Relaxed crystal structures

Rb2CeO3 (C2/m), relaxed in r2SCAN+rVV10:
{"group": "C2/m", "cell": {"a": 6.347, "b": 10.947, "c": 6.857, "beta": 108.28}, "sites": [["Rb", "2a", 0, 0, 0], ["Rb", "2d", 0, 0.5, 0.5], ["Rb", "4g", 0, 0.3457, 0], ["Ce", "4h", 0, 0.1672, 0.5], ["O", "4i", 0.1679, 0, 0.6845], ["O", "8j", 0.2361, 0.1987, 0.3112]]}

RbBO2 (Cmc21), relaxed in r2SCAN+rVV10:
{"group": "Cmc2_1", "cell": {"a": 3.927, "b": 14.365, "c": 4.43}, "sites": [["Rb", "4a", 0.5, 0.1651, 0.55], ["B", "4a", 0, 0.0502, 0.0904], ["O", "4a", 0, 0.0283, 0.4028], ["O", "4a", 0, 0.1388, 0.0119]]}

RbNiO2 (Cmcm), relaxed in r2SCAN+rVV10:
{"group": "Cmcm", "cell": {"a": 4.748, "b": 11.822, "c": 5.355}, "sites": [["Rb", "4c", 0, 0.6907, 0.25], ["Ni", "4c", 0, -0.0019, 0.25], ["O", "8f", 0, 0.1015, 0.0034]]}

RbNiO2 (C2/m), relaxed in r2SCAN+rVV10:
{"group": "C2/m", "cell": {"a": 11.859, "b": 4.733, "c": 5.364, "beta": 91.12}, "sites": [["Rb", "4i", 0.6916, 0, 0.2461], ["Ni", "4i", -0.0018, 0, 0.25], ["O", "4i", 0.1017, 0, 0.0002], ["O", "4i", 0.1014, 0, 0.4934]]}

RbCoO2 (Cmcm), relaxed in r2SCAN+rVV10:
{"group": "Cmcm", "cell": {"a": 4.646, "b": 12.042, "c": 5.407}, "sites": [["Rb", "4c", 0, 0.6961, 0.25], ["Co", "4c", 0, -0.002, 0.25], ["O", "8f", 0, 0.1005, 0.0038]]}

RbCoO2 (Cmcm), relaxed in r2SCAN:
{"group": "Cmcm", "cell": {"a": 4.8, "b": 12.009, "c": 5.415}, "sites": [["Rb", "4c", 0, 0.6937, 0.25], ["Co", "4c", 0, -0.0019, 0.25], ["O", "8f", 0, 0.1008, 0.0037]]}

RbCoO2 (I-42d), relaxed in r2SCAN+rVV10:
{"group": "I-42d", "cell": {"a": 5.898, "c": 7.151}, "sites": [["Co", "4a", 0, 0, 0], ["Rb", "4b", 0, 0, 0.5], ["O", "8d", 0.1065, 0.25, 0.125]]}

RbVO3 (Pbcm), relaxed in r2SCAN+rVV10:
{"group": "Pbcm", "cell": {"a": 5.208, "b": 11.258, "c": 5.673}, "sites": [["Rb", "4d", 0.9319, 0.3995, 0.25], ["V", "4d", 0.4631, 0.1646, 0.25], ["O", "4d", 0.1482, 0.1518, 0.25], ["O", "4d", 0.5957, 0.0331, 0.25], ["O", "4c", 0.5688, 0.25, 0]]}

RbMnO2 (Cmcm), relaxed in r2SCAN+rVV10:
{"group": "Cmcm", "cell": {"a": 4.224, "b": 12.691, "c": 5.549}, "sites": [["Rb", "4c", 0, 0.7098, 0.25], ["Mn", "4c", 0, -0.003, 0.25], ["O", "8f", 0, 0.0993, 0.0041]]}

RbCoO2 (Cmce), relaxed in r2SCAN+rVV10:
{"group": "Cmce", "cell": {"a": 5.806, "b": 11.691, "c": 7.864}, "sites": [["Rb", "8f", 0, 0.3318, 0.0684], ["Co", "8f", 0, 0.0505, 0.1371], ["O", "8f", 0, 0.1061, 0.9131], ["O", "8e", 0.25, 0.1027, 0.25]]}

RbCoO2 (P4/nmm), relaxed in r2SCAN+rVV10:
{"group": "P4/nmm", "origin": 2, "cell": {"a": 3.849, "c": 8.124}, "sites": [["Rb", "2c", 0.25, 0.25, 0.1575], ["Co", "2c", 0.25, 0.25, 0.5834], ["O", "2b", 0.75, 0.25, 0.5], ["O", "2c", 0.25, 0.25, 0.7962]]}

RbNiO2 (C2/m), relaxed in r2SCAN+rVV10:
{"group": "C2/m", "cell": {"a": 13.186, "b": 4.695, "c": 5.362, "beta": 115.16}, "sites": [["Rb", "4i", 0.3067, 0, 0.3112], ["Ni", "2a", 0, 0, 0], ["Ni", "2c", 0, 0, 0.5], ["O", "4i", 0.1011, 0, 0.3491], ["O", "4i", 0.1009, 0, 0.8468]]}
